Relaxed crystal structures

BiCuNi2O6 (P-1), relaxed in r2SCAN+U+rVV10:
{"group": "P-1", "cell": {"a": 4.983, "b": 5.207, "c": 7.935, "alpha": 90.4, "beta": 91.34, "gamma": 90.6}, "sites": [["Bi", "2i", 0.0319, 0.568, 0.2338], ["Cu", "2i", 0.4928, 0.0625, 0.2899], ["Ni", "1a", 0, 0, 0], ["Ni", "1b", 0, 0, 0.5], ["Ni", "1e", 0.5, 0.5, 0], ["Ni", "1h", 0.5, 0.5, 0.5], ["O", "2i", 0.1524, 0.0632, 0.7407], ["O", "2i", 0.1721, 0.3111, 0.0451], ["O", "2i", 0.2167, 0.2901, 0.4067], ["O", "2i", 0.2941, 0.8082, 0.0883], ["O", "2i", 0.3056, 0.7807, 0.4199], ["O", "2i", 0.362, 0.5842, 0.7524]]}

BiCuNi2O6 (C2/m), relaxed in r2SCAN+U+rVV10:
{"group": "C2/m", "cell": {"a": 5.304, "b": 9.096, "c": 6.073, "beta": 129.59}, "sites": [["Bi", "2a", 0, 0, 0], ["Cu", "2c", 0, 0, 0.5], ["Ni", "4g", 0, 0.3308, 0], ["O", "4i", 0.5251, 0, 0.2313], ["O", "8j", 0.983, 0.1619, 0.2345]]}

BiCuNi2O6 (R3), relaxed in r2SCAN+U+rVV10:
{"group": "R3", "cell": {"a": 5.165, "c": 13.854}, "sites": [["Bi", "3a", 0, 0, 0.155], ["Ni", "3a", 0, 0, 0.3599], ["Cu", "3a", 0, 0, 0.6589], ["Ni", "3a", 0, 0, 0.8621], ["O", "9b", 0.3105, -0.0023, 0.2621], ["O", "9b", 0.7151, 0.0142, 0.759]]}

BiCuNi2O6 (Pnma), relaxed in r2SCAN+U+rVV10:
{"group": "Pbnm", "cell": {"a": 6.983, "b": 9.866, "c": 6.338}, "sites": [["Bi", "4c", 0.2746, 0.2384, 0.25], ["Ni", "4c", 0.2777, 0.2321, 0.75], ["Cu", "4a", 0, 0, 0], ["Ni", "4b", 0, 0.5, 0], ["O", "8d", 0.2268, 0.0931, 0.9939], ["O", "8d", 0.3754, 0.3429, 0.9848], ["O", "4c", 0.0381, 0.3685, 0.25], ["O", "4c", 0.0402, 0.3627, 0.75]]}

BiCuNi2O6 (Pnma), relaxed in r2SCAN+U+rVV10:
{"group": "Pbnm", "cell": {"a": 7.13, "b": 9.985, "c": 6.29}, "sites": [["Bi", "4c", 0.2775, 0.2324, 0.25], ["Ni", "4c", 0.2878, 0.2318, 0.75], ["Cu", "4a", 0, 0, 0], ["Ni", "4b", 0, 0.5, 0], ["O", "8d", 0.2347, 0.0969, 0.9929], ["O", "8d", 0.374, 0.3449, 0.9837], ["O", "4c", 0.0492, 0.3663, 0.25], ["O", "4c", 0.0448, 0.3594, 0.75]]}

BiCuNi2O6 (Pnnm), relaxed in r2SCAN+U+rVV10:
{"group": "Pnnm", "cell": {"a": 6.983, "b": 9.861, "c": 6.336}, "sites": [["Bi", "4g", 0.2737, 0.2388, 0], ["Ni", "4g", 0.2784, 0.2312, 0.5], ["Cu", "4e", 0, 0, 0.2481], ["Ni", "4f", 0, 0.5, 0.2547], ["O", "8h", 0.2268, 0.093, 0.2563], ["O", "8h", 0.3758, 0.3425, 0.2651], ["O", "4g", 0.0381, 0.3695, 0], ["O", "4g", 0.0403, 0.3627, 0.5]]}

BiCuNi2O6 (P21/c), relaxed in r2SCAN+U+rVV10:
{"group": "P2_1/a", "cell": {"a": 9.018, "b": 11.084, "c": 8.552, "beta": 90.17}, "sites": [["Bi", "4e", 0.7482, 0.6686, 0.3847], ["Bi", "4e", 0.7516, 0.6674, 0.7879], ["Cu", "4e", 0.4108, 0.0949, 0.0789], ["Ni", "4e", 0.4164, 0.094, 0.4174], ["Ni", "4e", 0.4153, 0.0917, 0.7484], ["Ni", "4e", 0.4445, 0.6259, 0.0845], ["Cu", "4e", 0.4234, 0.6046, 0.4197], ["Ni", "4e", 0.4354, 0.6082, 0.7467], ["O", "4e", 0.2012, 0.1555, 0.0899], ["O", "4e", 0.2019, 0.1461, 0.4157], ["O", "4e", 0.2119, 0.1473, 0.7433], ["O", "4e", 0.1164, 0.4788, 0.0903], ["O", "4e", 0.1219, 0.4802, 0.4178], ["O", "4e", 0.1087, 0.4748, 0.746], ["O", "4e", 0.5379, 0.7981, 0.0928], ["O", "4e", 0.542, 0.8019, 0.4115], ["O", "4e", 0.5346, 0.7943, 0.7505], ["O", "4e", 0.4248, 0.4251, 0.0923], ["O", "4e", 0.4275, 0.4073, 0.4251], ["O", "4e", 0.4309, 0.4243, 0.7347]]}

BiCuNi2O6 (Pnnm), relaxed in r2SCAN+U+rVV10:
{"group": "Pnnm", "cell": {"a": 6.967, "b": 9.898, "c": 6.215}, "sites": [["Bi", "4g", 0.2755, 0.2364, 0], ["Ni", "4g", 0.2875, 0.2262, 0.5], ["Ni", "4e", 0, 0, 0.249], ["Cu", "4f", 0, 0.5, 0.2568], ["O", "8h", 0.2352, 0.0876, 0.255], ["O", "8h", 0.3931, 0.3338, 0.2634], ["O", "4g", 0.0453, 0.3784, 0], ["O", "4g", 0.0525, 0.3723, 0.5]]}

BiCuNi2O6 (P1), relaxed in r2SCAN+U+rVV10:
{"group": "P1", "cell": {"a": 6.407, "b": 6.413, "c": 6.534, "alpha": 108.99, "beta": 111.1, "gamma": 107.2}, "sites": [["Bi", "1a", 0, 0, 0], ["Bi", "1a", 0.0474, 0.0928, 0.5466], ["Cu", "1a", 0.0316, 0.5871, 0.5479], ["Cu", "1a", 0.5408, 0.0722, 0.5474], ["Ni", "1a", 0.0454, 0.5634, 0.052], ["Ni", "1a", 0.5266, 0.5616, 0.5314], ["Ni", "1a", 0.54, 0.0772, 0.0501], ["Ni", "1a", 0.5606, 0.5707, 0.0561], ["O", "1a", 0.1929, 0.9011, 0.3565], ["O", "1a", 0.1966, 0.4027, 0.5125], ["O", "1a", 0.2093, 0.7536, 0.9003], ["O", "1a", 0.365, 0.2242, 0.8772], ["O", "1a", 0.3718, 0.562, 0.223], ["O", "1a", 0.5235, 0.2434, 0.3662], ["O", "1a", 0.5624, 0.8985, 0.7294], ["O", "1a", 0.7262, 0.9226, 0.2031], ["O", "1a", 0.7284, 0.5962, 0.8647], ["O", "1a", 0.8376, 0.4328, 0.2002], ["O", "1a", 0.8721, 0.7749, 0.5811], ["O", "1a", 0.8872, 0.2423, 0.7413]]}

BiCuNi2O6 (Ibca), relaxed in r2SCAN+U+rVV10:
{"group": "Ibca", "cell": {"a": 9.583, "b": 9.614, "c": 9.591}, "sites": [["Bi", "8a", 0, 0, 0], ["Cu", "8c", 0.2864, 0, 0.25], ["Ni", "8d", 0.25, 0.2861, 0], ["Ni", "8e", 0, 0.25, 0.2868], ["O", "16f", 0.1428, 0.1383, 0.9041], ["O", "16f", 0.9047, 0.1397, 0.1407], ["O", "16f", 0.1408, 0.9073, 0.1425]]}

BiCuNi2O6 (R-3), relaxed in r2SCAN+U+rVV10:
{"group": "R-3", "cell": {"a": 5.154, "c": 27.903}, "sites": [["Bi", "6c", 0, 0, 0.0747], ["Ni", "6c", 0, 0, 0.1773], ["Ni", "6c", 0, 0, 0.3267], ["Cu", "6c", 0, 0, 0.4258], ["O", "18f", 0.6839, 0.9857, 0.1259], ["O", "18f", 0.2884, 0.9832, 0.3755]]}

BiCuNi2O6 (Pc), relaxed in r2SCAN+U+rVV10:
{"group": "Pn", "cell": {"a": 7.414, "b": 5.336, "c": 5.196, "beta": 90.11}, "sites": [["Bi", "2a", 0.11, 0.7933, 0.753], ["Ni", "2a", 0.1024, 0.2844, 0.2476], ["Ni", "2a", 0.8868, 0.2301, 0.7488], ["Cu", "2a", 0.8883, 0.7214, 0.2501], ["O", "2a", 0.8385, 0.8711, 0.5917], ["O", "2a", 0.8461, 0.3764, 0.398], ["O", "2a", 0.1471, 0.1702, 0.6188], ["O", "2a", 0.1422, 0.6567, 0.3756], ["O", "2a", -0.0211, 0.0105, 0.0567], ["O", "2a", -0.0208, 0.51, 0.9577]]}

BiCuNi2O6 (Cmmm), relaxed in r2SCAN+U+rVV10:
{"group": "Cmmm", "cell": {"a": 6.677, "b": 9.772, "c": 3.319}, "sites": [["Bi", "2a", 0, 0, 0], ["Cu", "2b", 0.5, 0, 0], ["Ni", "4f", 0.25, 0.25, 0.5], ["O", "4j", 0, 0.1446, 0.5], ["O", "8p", 0.1976, 0.3736, 0]]}

BiCuNi2O6 (Cmmm), relaxed in HSE06+D3:
{"group": "Cmmm", "cell": {"a": 6.584, "b": 9.737, "c": 3.304}, "sites": [["Bi", "2a", 0, 0, 0], ["Cu", "2b", 0.5, 0, 0], ["Ni", "4f", 0.25, 0.25, 0.5], ["O", "4j", 0, 0.1404, 0.5], ["O", "8p", 0.1996, 0.3748, 0]]}
